Relaxed surfaces of InTeZnP (R3m)

Miller indices refer to the conventional cell with roughly a = 4.2 Å, c = 20.9 Å. A slab's termination, or an adsorbate's site, needn't be the most stable one. Unless it was free, the lattice is the bulk crystal's, which may come from another functional.

A (11-20) slab (7 In, 7 P, 7 Te and 7 Zn atoms), relaxed in r2SCAN:
28
Lattice="7.3448 0 0 2.4482 6.9596 0 0 0 27.0615" pbc="T T F"
Te 7.355 2.875 6.895
P 4.996 6.315 7.012
Zn 5.145 4.093 7.575
In 0.321 0.206 7.728
Zn 8.479 3.785 9.131
In 6.047 6.943 9.243
Te 3.61 2.847 9.268
P 8.482 6.131 9.339
Te 7.292 2.814 11.358
Zn 4.839 3.837 11.406
P 4.849 6.18 11.404
In 9.733 6.899 11.457
Te 3.622 2.836 13.531
Zn 8.491 3.779 13.531
P 8.48 6.124 13.531
In 6.048 6.935 13.531
In 9.733 6.899 15.604
Te 7.292 2.814 15.704
Zn 4.839 3.837 15.655
P 4.849 6.18 15.657
P 8.482 6.131 17.722
Te 3.61 2.847 17.794
In 6.047 6.943 17.818
Zn 8.479 3.785 17.93
In 0.321 0.206 19.334
Zn 5.145 4.093 19.486
P 4.996 6.315 20.049
Te 7.355 2.875 20.166

A (01-18) slab (7 In, 7 P, 7 Te and 7 Zn atoms), relaxed in r2SCAN with the first 12 atoms held:
28
Lattice="4.2405 0 0 0 12.0141 0 0 0 27.411" pbc="T T F"
In 0 6.034 11.425
P 2.12 4.593 11.511
Te 2.12 10.685 11.63
Zn 0 0.245 11.732
P 0 1.6 13.639
In 2.12 3.04 13.552
Te 0 7.691 13.757
Zn 2.12 9.265 13.859
In 0 0.047 15.679
P 2.12 10.621 15.766
Te 2.12 4.698 15.885
Zn 0 6.272 15.986
Te 2.12 4.587 7.11
P 2.12 10.413 7.15
Zn 0 5.868 7.829
In 0 11.592 7.813
In 2.12 8.977 9.28
P 0 7.568 9.389
Te 0 1.769 9.533
Zn 2.12 3.412 9.468
In 2.12 9.079 17.828
P 0 7.667 17.856
Te 0 1.724 18.019
Zn 2.12 3.357 18.259
In 0 5.77 19.549
Zn 0 11.748 19.638
P 2.12 4.6 20.228
Te 2.12 10.472 20.346

A (01-15) slab (6 In, 6 P, 6 Te and 6 Zn atoms), relaxed in r2SCAN with the first 10 atoms held:
24
Lattice="4.2405 0 0 2.1202 9.2681 0 0 0 29.6734" pbc="T T F"
P 2.12 7.462 11.473
Zn 4.24 3.28 12.685
Te 2.12 1.724 12.948
In 2.12 6.418 13.815
P 4.24 5.037 14.23
Zn 2.12 0.854 15.443
Te 2.12 8.567 15.705
In 4.24 3.993 16.573
P 2.12 2.611 16.988
Zn 2.12 7.697 18.201
Te 2.12 6.45 7.169
Zn 4.241 7.834 7.61
P 2.12 0.582 8.733
In 4.24 1.944 8.677
Zn 2.12 5.859 9.755
Te 4.24 4.276 10.183
In 4.24 8.836 11.165
Te 4.241 6.1 18.486
In 2.12 1.689 19.433
P 4.24 0.255 19.644
Zn 4.24 5.17 21.129
Te 2.12 3.588 21.47
In 2.12 7.995 21.685
P 4.24 7.009 22.577

A (10-17) slab (14 In, 14 P, 14 Te and 14 Zn atoms), relaxed in r2SCAN with the first 24 atoms held:
56
Lattice="8.481 0 0 -2.1202 11.0391 0 0 0 30.0476" pbc="T T F"
P 2.12 2.963 11.8
P 6.361 2.963 11.8
In 2.12 5.345 12.751
In 6.361 5.345 12.751
Te 0 10 12.845
Te 4.24 10 12.845
Zn 2.12 1.488 13.617
Zn 6.361 1.488 13.617
P 0 5.814 14.116
P 4.24 5.814 14.116
In 0 8.195 15.067
In 4.24 8.195 15.067
Te 0 1.811 15.16
Te 4.24 1.811 15.16
Zn 0 4.339 15.932
Zn 4.24 4.339 15.932
P 2.12 8.664 16.431
P 6.361 8.664 16.431
In 0 0.007 17.382
In 4.24 0.007 17.382
Te 2.12 4.662 17.476
Te 6.361 4.662 17.476
Zn 2.12 7.189 18.247
Zn 6.361 7.189 18.247
P 5.234 8.249 7.159
P -0.997 8.256 7.158
Te 0.708 4.298 8.104
Te 3.518 4.289 8.102
In -0.137 10.211 8.475
In 4.373 10.2 8.48
Zn -0.062 6.875 8.883
Zn 4.303 6.863 8.885
P 4.241 0.083 9.364
P -0.004 0.245 9.616
In 4.201 2.539 10.372
In 0.032 2.66 10.431
Te 2.12 7.226 10.438
Te 6.361 7.035 10.578
Zn 6.36 9.643 11.334
Zn 2.121 9.715 11.285
P 2.123 0.375 18.777
P 6.365 0.42 18.786
In 2.129 2.783 19.583
In 6.351 2.845 19.629
Te 0 7.447 19.823
Te 4.242 7.43 19.819
Zn 4.257 9.951 20.633
Zn 0.036 9.959 20.67
P 0.023 3.45 20.971
P 4.222 3.453 20.971
In 1.398 5.693 21.788
Zn 0.079 1.442 21.901
Zn 4.247 1.443 21.898
Te 2.152 10.083 22.338
Te 6.38 10.081 22.321
In 4.493 5.862 22.508
